Relaxed point defects in WN4Si2 (P63/mmc)

Each is one defect in a periodic cell, named by the atoms that it adds and removes. Nearby atoms may have rearranged, and its site needn't be the most stable one. Unless it was free, the lattice is the bulk crystal's, which may come from another functional.

W in place of one N atom (N71Si36W19, charge +2, atomic moments summing to 0.8 μB), loosely relaxed in r2SCAN+rVV10:
126
Lattice="8.6838 0 0 4.3419 7.5204 0 0 0 19.6825" pbc="T T T"
N 1.45 0.816 1.415
N 4.34 0.811 1.396
N 7.229 0.816 1.416
N 2.897 3.331 1.441
N 5.783 3.331 1.444
N 8.682 3.338 1.413
N 7.231 5.843 1.426
N 10.132 5.843 1.426
N 4.339 5.838 1.452
Si 2.898 1.647 1.885
Si 5.778 1.646 1.888
Si 8.679 1.655 1.867
Si 4.338 4.168 1.928
Si 7.233 4.172 1.898
Si 10.128 4.171 1.896
Si 5.786 6.671 1.927
Si 8.68 6.668 1.907
Si 11.573 6.672 1.929
N 2.932 1.61 3.627
N 5.736 1.61 3.63
N 8.676 1.651 3.6
N 7.236 4.2 3.643
N 10.121 4.198 3.64
N 4.335 4.179 3.681
N 5.783 6.662 3.677
N 8.677 6.655 3.662
N 11.568 6.665 3.678
W 1.472 2.48 4.788
W 7.192 2.486 4.794
W 8.679 0.021 4.934
W 4.333 2.487 4.911
W 5.786 4.99 4.939
W 8.677 4.988 4.913
W 11.561 4.99 4.941
W 7.234 7.491 4.912
W 10.117 7.492 4.914
N 2.878 1.654 6.155
N 5.793 1.657 6.156
N 4.336 4.167 6.191
N 5.787 6.698 6.179
N 8.677 6.663 6.169
N 11.569 6.701 6.182
N 7.338 4.05 6.264
N 10.018 4.051 6.265
W 8.679 2.244 6.806
Si 2.894 1.731 7.881
Si 5.786 1.731 7.881
Si 4.339 4.223 7.922
Si 5.761 6.738 7.89
Si 8.682 6.728 7.894
Si 11.602 6.737 7.89
Si 7.208 4.23 8.023
Si 10.155 4.229 8.02
N 1.383 0.937 8.424
N 4.343 0.882 8.377
N 7.304 0.939 8.415
N 2.911 3.38 8.441
N 5.772 3.381 8.443
N 4.342 5.901 8.416
N 7.223 5.916 8.415
N 10.144 5.915 8.411
N 8.684 3.421 8.708
Si 8.684 1.703 9.237
N 8.684 1.675 11.071
N 5.787 6.699 11.246
N 8.685 6.697 11.249
N 11.583 6.699 11.249
N 2.892 1.686 11.25
N 5.794 1.686 11.25
N 4.342 4.191 11.263
N 7.232 4.19 11.254
N 10.137 4.19 11.256
Si 4.345 0.846 11.747
Si 7.242 5.868 11.75
Si 1.51 0.813 11.785
Si 7.18 0.815 11.787
Si 2.905 3.36 11.768
Si 5.784 3.361 11.768
Si 8.686 3.427 11.78
Si 4.345 5.856 11.765
Si 10.131 5.867 11.751
N 1.423 0.868 13.475
N 4.349 0.856 13.475
N 7.274 0.869 13.476
N 8.69 3.322 13.472
N 2.901 3.356 13.489
N 5.797 3.357 13.489
N 4.349 5.868 13.486
N 7.239 5.864 13.476
N 10.142 5.865 13.476
W 0.009 0.014 14.745
W 2.903 0.018 14.729
W 5.799 0.018 14.729
W 1.458 2.526 14.743
W 4.351 2.523 14.738
W 7.243 2.526 14.744
W 5.799 5.032 14.738
W 8.693 5.03 14.727
W 11.587 5.032 14.738
N 4.349 0.845 15.982
N 1.457 0.85 15.986
N 7.242 0.85 15.987
N 2.902 3.358 15.989
N 5.796 3.358 15.989
N 8.691 3.361 15.986
N 4.349 5.864 15.989
N 7.248 5.867 15.981
N 10.133 5.867 15.981
Si 1.452 0.845 17.732
Si 4.346 0.845 17.731
Si 7.239 0.845 17.732
Si 2.899 3.353 17.733
Si 5.792 3.353 17.733
Si 8.688 3.354 17.731
Si 4.346 5.859 17.734
Si 7.241 5.86 17.729
Si 10.134 5.86 17.729
N 2.897 1.679 18.208
N 5.79 1.679 18.208
N 8.686 1.68 18.207
N 4.344 4.186 18.212
N 7.238 4.187 18.207
N 10.133 4.187 18.207
N 5.792 6.692 18.205
N 8.686 6.692 18.204
N 11.579 6.692 18.205

W in place of one N atom (N71Si36W19, charge -2, atomic moments summing to 0.7 μB), loosely relaxed in r2SCAN+rVV10:
126
Lattice="8.6838 0 0 4.3419 7.5204 0 0 0 19.6825" pbc="T T T"
N 1.441 0.831 1.367
N 4.334 0.83 1.367
N 7.232 0.831 1.367
N 2.887 3.336 1.367
N 5.783 3.338 1.36
N 8.679 3.336 1.367
N 4.337 5.846 1.366
N 7.229 5.846 1.367
N 10.125 5.844 1.371
Si 2.885 1.663 1.875
Si 5.781 1.664 1.863
Si 8.677 1.663 1.876
Si 4.334 4.171 1.863
Si 7.228 4.171 1.864
Si 10.123 4.17 1.873
Si 5.781 6.679 1.876
Si 8.674 6.678 1.873
Si 11.571 6.678 1.873
N 2.874 1.655 3.592
N 5.775 1.658 3.578
N 8.677 1.655 3.593
N 4.327 4.167 3.578
N 7.225 4.168 3.579
N 10.117 4.161 3.589
N 5.775 6.681 3.593
N 8.666 6.675 3.589
N 11.568 6.675 3.589
W 4.321 2.49 4.828
W 7.225 2.49 4.829
W 5.773 5.006 4.83
W 8.669 5 4.834
W 11.562 4.999 4.834
W 10.115 7.506 4.833
W 10.116 2.487 4.855
W 7.216 7.509 4.855
W 13.013 7.508 4.856
N 2.877 1.657 6.113
N 5.775 1.672 6.056
N 8.673 1.656 6.113
N 4.338 4.16 6.057
N 7.213 4.16 6.06
N 10.116 4.168 6.087
N 5.774 6.677 6.113
N 8.673 6.67 6.087
N 11.557 6.668 6.086
Si 5.78 1.66 7.79
Si 4.332 4.17 7.791
Si 7.223 4.167 7.795
Si 10.12 4.157 7.841
Si 8.667 6.678 7.84
Si 11.562 6.672 7.839
Si 2.869 1.653 7.915
Si 8.688 1.651 7.914
Si 5.777 6.693 7.912
N 4.406 0.821 8.284
N 7.159 0.818 8.282
N 5.779 3.333 8.275
N 2.92 3.398 8.285
N 8.639 3.39 8.285
N 4.293 5.786 8.281
N 7.258 5.784 8.282
N 10.116 5.836 8.319
W 1.449 0.839 9.51
N 2.884 1.667 11.389
N 5.796 1.68 11.362
N 8.707 1.666 11.395
N 4.35 4.186 11.361
N 7.246 4.187 11.363
N 10.139 4.187 11.364
N 5.795 6.711 11.392
N 8.693 6.692 11.362
N 11.584 6.691 11.36
Si 4.358 0.84 11.847
Si 7.239 0.84 11.848
Si 2.904 3.359 11.846
Si 5.799 3.352 11.845
Si 4.344 5.856 11.847
Si 7.254 5.856 11.849
Si 10.141 5.859 11.839
Si 8.694 3.36 11.851
Si 1.456 0.843 11.993
N 4.349 0.846 13.583
N 7.25 0.848 13.582
N 2.902 3.349 13.582
N 5.804 3.356 13.582
N 8.704 3.351 13.584
N 4.359 5.864 13.582
N 7.247 5.868 13.583
N 10.148 5.863 13.577
N 1.468 0.851 13.66
W 5.805 0.014 14.83
W 4.354 2.521 14.834
W 7.252 2.519 14.83
W 2.913 5.026 14.831
W 5.804 5.026 14.832
W 8.698 5.03 14.833
W 2.921 0.007 14.858
W 8.688 0.011 14.851
W 1.464 2.531 14.856
N 4.365 0.848 16.088
N 7.241 0.85 16.087
N 1.464 0.85 16.1
N 2.91 3.361 16.088
N 5.806 3.357 16.08
N 8.694 3.359 16.086
N 4.355 5.855 16.086
N 7.249 5.853 16.087
N 10.15 5.864 16.077
Si 1.457 0.844 17.823
Si 4.353 0.845 17.815
Si 7.245 0.845 17.815
Si 2.906 3.352 17.816
Si 5.799 3.351 17.809
Si 8.692 3.351 17.814
Si 4.352 5.857 17.814
Si 7.246 5.856 17.815
Si 10.142 5.858 17.806
N 2.904 1.679 18.297
N 5.797 1.68 18.296
N 8.689 1.679 18.298
N 4.351 4.184 18.296
N 7.243 4.184 18.296
N 10.138 4.186 18.291
N 5.797 6.689 18.297
N 8.693 6.691 18.29
N 11.586 6.691 18.292
